Relaxed structures: P213 CoSi(110) on Fddd TiSi2(010)

4 cells of CoSi(110) on 5 of TiSi2(010), with [001] along [001]; the film is strained by −2.8% and −3.5% in the plane and +2.7% along its normal. The learned potential PET-MAD placed the film on the substrate, for up to three pairs of terminations. DFT then relaxed up to 6 Å on each side of the interface, with the rest of the substrate held and the rest of the film rigid, and the same atoms of each slab alone.

The interface (64 Co, 124 Si and 30 Ti atoms), relaxed in r2SCAN+rVV10:
218
Lattice="0 8.5082 0 -11.9431 4.2541 0 0 0 38.4" pbc="T T F"
Si -1.204 2.115 7.023
Si -8.37 6.37 7.023
Si -3.593 6.37 7.023
Si -10.759 10.623 7.023
Si -5.982 10.623 7.023
Ti -11.938 4.252 7.557
Ti -7.161 4.252 7.557
Ti -2.383 4.252 7.557
Ti -9.549 8.506 7.557
Ti -4.772 8.506 7.557
Si -3.583 2.13 8.299
Si -10.749 6.384 8.299
Si -5.972 6.384 8.299
Si -1.194 6.384 8.299
Si -8.36 10.638 8.299
Si -9.553 4.255 8.702
Si -4.775 4.255 8.702
Si -11.941 8.509 8.702
Si -7.164 8.509 8.702
Si -2.387 8.509 8.702
Ti -5.974 2.128 9.63
Ti -1.197 2.128 9.63
Ti -8.362 6.383 9.63
Ti -3.585 6.383 9.63
Ti -10.751 10.636 9.63
Si -0.001 0.001 10.313
Si -7.167 4.255 10.313
Si -2.389 4.255 10.313
Si -9.555 8.509 10.313
Si -4.778 8.509 10.313
Si -3.586 2.126 10.87
Si -10.752 6.38 10.87
Si -5.975 6.38 10.87
Si -1.198 6.38 10.87
Si -8.364 10.634 10.87
Ti -9.554 4.255 11.604
Ti -4.777 4.255 11.604
Ti 0 4.255 11.604
Ti -7.166 8.509 11.604
Ti -2.388 8.509 11.604
Si -5.972 2.127 12.328
Si -1.194 2.127 12.328
Si -8.36 6.381 12.328
Si -3.583 6.381 12.328
Si -10.749 10.635 12.328
Si 0 0 12.949
Si -7.166 4.254 12.949
Si -2.389 4.254 12.949
Si -9.555 8.508 12.949
Si -4.777 8.508 12.949
Ti -5.966 6.385 13.649
Ti -3.573 2.126 13.691
Ti -10.757 6.382 13.659
Ti -1.2 6.385 13.684
Ti -8.355 10.633 13.71
Si -4.772 4.265 14.318
Si -0.013 4.252 14.33
Si -9.577 4.252 14.365
Si -7.133 8.511 14.418
Si -2.39 8.507 14.442
Si -8.351 6.39 14.914
Si -5.952 2.135 14.996
Si -1.188 2.119 15.018
Si -3.584 6.392 14.979
Si -10.759 10.623 14.973
Ti -7.183 4.264 15.706
Ti -2.398 4.258 15.764
Ti -9.536 8.495 15.76
Ti -4.75 8.523 15.805
Ti -0.036 8.493 15.807
Si -3.595 2.124 16.411
Si -10.744 6.357 16.39
Si -5.966 6.4 16.413
Si -8.318 10.626 16.506
Si -1.209 6.38 16.613
Si -4.839 4.314 16.812
Si -9.607 4.215 16.88
Si -0.045 4.23 16.864
Si -7.092 8.532 17.003
Si -2.424 8.603 17.125
Ti -8.399 6.322 17.569
Ti -10.676 10.558 17.673
Ti -5.949 2.228 17.825
Ti -3.571 6.343 17.809
Ti -0.939 2.07 17.924
Si -2.963 3.603 18.372
Si -7.415 4.147 18.416
Si -9.615 8.259 18.417
Si -6.509 6.656 19.014
Si -0.861 6.725 19.01
Si -11.097 4.467 19.102
Si -4.96 8.734 19.19
Si -11.848 8.431 19.287
Si -5.139 4.431 19.362
Si -2.554 0.975 19.622
Co -10.533 6.603 19.776
Co -4.348 2.333 19.895
Si -8.707 5.336 19.95
Si -8.623 9.765 19.879
Si -2.71 5.341 20.017
Co -4.578 6.597 20.032
Co -10.613 10.837 20.012
Co -8.19 7.552 20.337
Co -2.062 3.245 20.462
Co -8.086 3.286 20.553
Co -2.191 7.505 20.603
Co -0.605 1.058 20.739
Co -6.552 9.608 20.752
Co -6.615 5.359 20.948
Co -0.668 5.368 20.941
Co -10.221 4.492 21.439
Si -6.036 3.141 21.452
Si -0.062 3.114 21.513
Co -4.24 4.463 21.531
Si -6.121 7.497 21.503
Si -0.12 7.478 21.537
Co -10.24 8.739 21.464
Co -4.245 8.741 21.456
Si -9.589 6.656 22.038
Si -3.587 2.366 22.063
Si -3.653 6.653 22.149
Si -9.604 10.898 22.087
Si -8.116 8.765 22.403
Si -8.103 4.502 22.492
Si -2.126 4.487 22.498
Si -2.124 8.782 22.465
Si -11.634 5.313 23.047
Si -5.663 9.579 23.038
Co -1.509 2.348 23.087
Si -5.685 5.314 23.096
Co -7.491 6.639 23.094
Co -1.511 6.613 23.114
Si -11.633 9.566 23.089
Co -7.488 10.846 23.074
Co -5.126 3.231 23.732
Co -11.097 7.482 23.73
Co -5.139 7.509 23.747
Co -11.097 11.757 23.743
Co -9.577 5.37 23.994
Co -3.618 5.361 24.022
Co -9.576 9.621 24.013
Co -3.61 9.617 24.013
Co -7.229 8.74 24.625
Co -1.25 8.738 24.642
Si -3.066 3.185 24.674
Co -7.226 4.478 24.655
Co -1.252 4.478 24.66
Si -9.04 7.448 24.669
Si -3.067 7.449 24.68
Si -9.036 11.698 24.674
Si -6.605 2.382 25.272
Si -0.633 2.382 25.272
Si -6.605 6.636 25.272
Si -0.633 6.636 25.272
Si -11.08 4.506 25.667
Si -5.109 4.506 25.667
Si -11.08 8.761 25.667
Si -5.109 8.761 25.667
Si -2.681 1.062 26.238
Si -8.652 5.316 26.238
Si -2.681 5.316 26.238
Si -8.652 9.57 26.238
Co -4.49 2.35 26.262
Co -10.461 6.604 26.262
Co -4.49 6.604 26.262
Co -10.461 10.858 26.262
Co -8.106 3.236 26.899
Co -2.134 3.236 26.899
Co -8.106 7.49 26.899
Co -2.134 7.49 26.899
Co -0.62 1.116 27.163
Co -6.592 5.37 27.163
Co -0.62 5.37 27.163
Co -6.592 9.624 27.163
Co -10.215 4.481 27.804
Co -4.243 4.481 27.804
Co -10.215 8.735 27.804
Co -4.243 8.735 27.804
Si -6.035 3.194 27.85
Si -0.063 3.194 27.85
Si -6.035 7.448 27.85
Si -0.063 7.448 27.85
Si -3.639 2.389 28.433
Si -9.61 6.643 28.433
Si -3.639 6.643 28.433
Si -9.61 10.897 28.433
Si -8.085 4.511 28.798
Si -2.113 4.511 28.798
Si -8.085 8.765 28.798
Si -2.113 8.765 28.798
Co -1.49 2.351 29.338
Co -7.461 6.605 29.338
Co -1.49 6.605 29.338
Co -7.461 10.859 29.338
Si -11.605 5.314 29.518
Si -5.634 5.314 29.518
Si -11.605 9.568 29.518
Si -5.634 9.568 29.518
Co -5.131 3.228 30.064
Co -11.103 7.482 30.064
Co -5.131 7.482 30.064
Co -11.103 11.736 30.064
Co -9.521 5.384 30.267
Co -3.549 5.384 30.267
Co -9.521 9.638 30.267
Co -3.549 9.638 30.267
Co -7.235 4.457 30.91
Co -1.263 4.457 30.91
Co -7.235 8.711 30.91
Co -1.263 8.711 30.91
Si -3.096 3.216 30.987
Si -9.068 7.47 30.987
Si -3.096 7.47 30.987
Si -9.068 11.724 30.987
Si -0.727 2.341 31.506
Si -6.699 6.595 31.506
Si -0.727 6.595 31.506
Si -6.699 10.849 31.506

The strained slab of P213 CoSi(110) alone (64 Co and 64 Si atoms), relaxed in r2SCAN+rVV10:
128
Lattice="0 8.5082 0 -11.9431 4.2541 0 0 0 25.6" pbc="T T F"
Si -10.998 4.469 6.687
Si -5.027 4.469 6.687
Si -10.998 8.723 6.687
Si -5.027 8.723 6.687
Si -2.645 1.106 7.199
Si -8.617 5.36 7.199
Si -2.645 5.36 7.199
Si -8.617 9.614 7.199
Co -4.493 2.333 7.312
Co -10.464 6.587 7.312
Co -4.493 6.587 7.312
Co -10.464 10.841 7.312
Co -8.175 3.283 7.945
Co -2.203 3.283 7.945
Co -8.175 7.537 7.945
Co -2.203 7.537 7.945
Co -0.616 1.117 8.141
Co -6.588 5.372 8.141
Co -0.616 5.372 8.141
Co -6.588 9.626 8.141
Si -6.092 3.19 8.736
Si -0.12 3.19 8.736
Si -6.092 7.444 8.736
Si -0.12 7.444 8.736
Co -10.235 4.486 8.86
Co -4.263 4.486 8.86
Co -10.235 8.74 8.86
Co -4.263 8.74 8.86
Si -3.633 2.386 9.429
Si -9.605 6.64 9.429
Si -3.633 6.64 9.429
Si -9.605 10.895 9.429
Si -8.087 4.523 9.804
Si -2.115 4.523 9.804
Si -8.087 8.777 9.804
Si -2.115 8.777 9.804
Co -1.509 2.36 10.435
Si -11.65 5.332 10.388
Si -5.678 5.332 10.388
Co -7.48 6.614 10.435
Co -1.509 6.614 10.435
Si -11.65 9.586 10.388
Si -5.678 9.586 10.388
Co -7.48 10.868 10.435
Co -5.133 3.256 11.071
Co -11.104 7.511 11.071
Co -5.133 7.51 11.071
Co -11.104 11.765 11.071
Co -9.583 5.372 11.354
Co -3.611 5.372 11.354
Co -9.583 9.626 11.354
Co -3.611 9.626 11.354
Si -3.073 3.197 12.008
Co -7.235 4.488 11.97
Co -1.264 4.488 11.97
Si -9.045 7.451 12.008
Si -3.073 7.451 12.008
Co -7.235 8.742 11.97
Co -1.264 8.742 11.97
Si -9.045 11.705 12.008
Si -6.61 2.392 12.606
Si -0.638 2.392 12.606
Si -6.61 6.646 12.606
Si -0.638 6.646 12.606
Si -11.085 4.517 13.001
Si -5.114 4.517 13.001
Si -11.085 8.771 13.001
Si -5.114 8.771 13.001
Si -2.686 1.072 13.572
Co -4.495 2.36 13.597
Si -8.657 5.326 13.572
Si -2.686 5.326 13.572
Co -10.466 6.614 13.597
Co -4.495 6.614 13.597
Si -8.657 9.58 13.572
Co -10.466 10.868 13.597
Co -8.111 3.246 14.233
Co -2.139 3.246 14.233
Co -8.111 7.5 14.233
Co -2.139 7.5 14.233
Co -0.625 1.126 14.497
Co -6.597 5.38 14.497
Co -0.625 5.38 14.497
Co -6.597 9.634 14.497
Co -10.22 4.491 15.138
Co -4.248 4.491 15.138
Co -10.22 8.745 15.138
Co -4.248 8.745 15.138
Si -6.04 3.204 15.184
Si -0.068 3.204 15.184
Si -6.04 7.458 15.184
Si -0.068 7.458 15.184
Si -3.644 2.399 15.767
Si -9.615 6.653 15.767
Si -3.644 6.653 15.767
Si -9.615 10.908 15.767
Si -8.09 4.521 16.132
Si -2.118 4.521 16.132
Si -8.09 8.775 16.132
Si -2.118 8.775 16.132
Co -1.494 2.361 16.672
Co -7.466 6.615 16.672
Co -1.494 6.615 16.672
Co -7.466 10.869 16.672
Si -11.61 5.324 16.852
Si -5.639 5.324 16.852
Si -11.61 9.578 16.852
Si -5.639 9.578 16.852
Co -5.136 3.238 17.398
Co -11.108 7.492 17.398
Co -5.136 7.492 17.398
Co -11.108 11.746 17.398
Co -9.525 5.394 17.601
Co -3.554 5.394 17.601
Co -9.525 9.648 17.601
Co -3.554 9.648 17.601
Co -7.239 4.467 18.244
Co -1.268 4.467 18.244
Co -7.239 8.721 18.244
Co -1.268 8.721 18.244
Si -3.101 3.226 18.321
Si -9.072 7.48 18.321
Si -3.101 7.48 18.321
Si -9.072 11.734 18.321
Si -0.732 2.351 18.84
Si -6.704 6.605 18.84
Si -0.732 6.605 18.84
Si -6.704 10.859 18.84
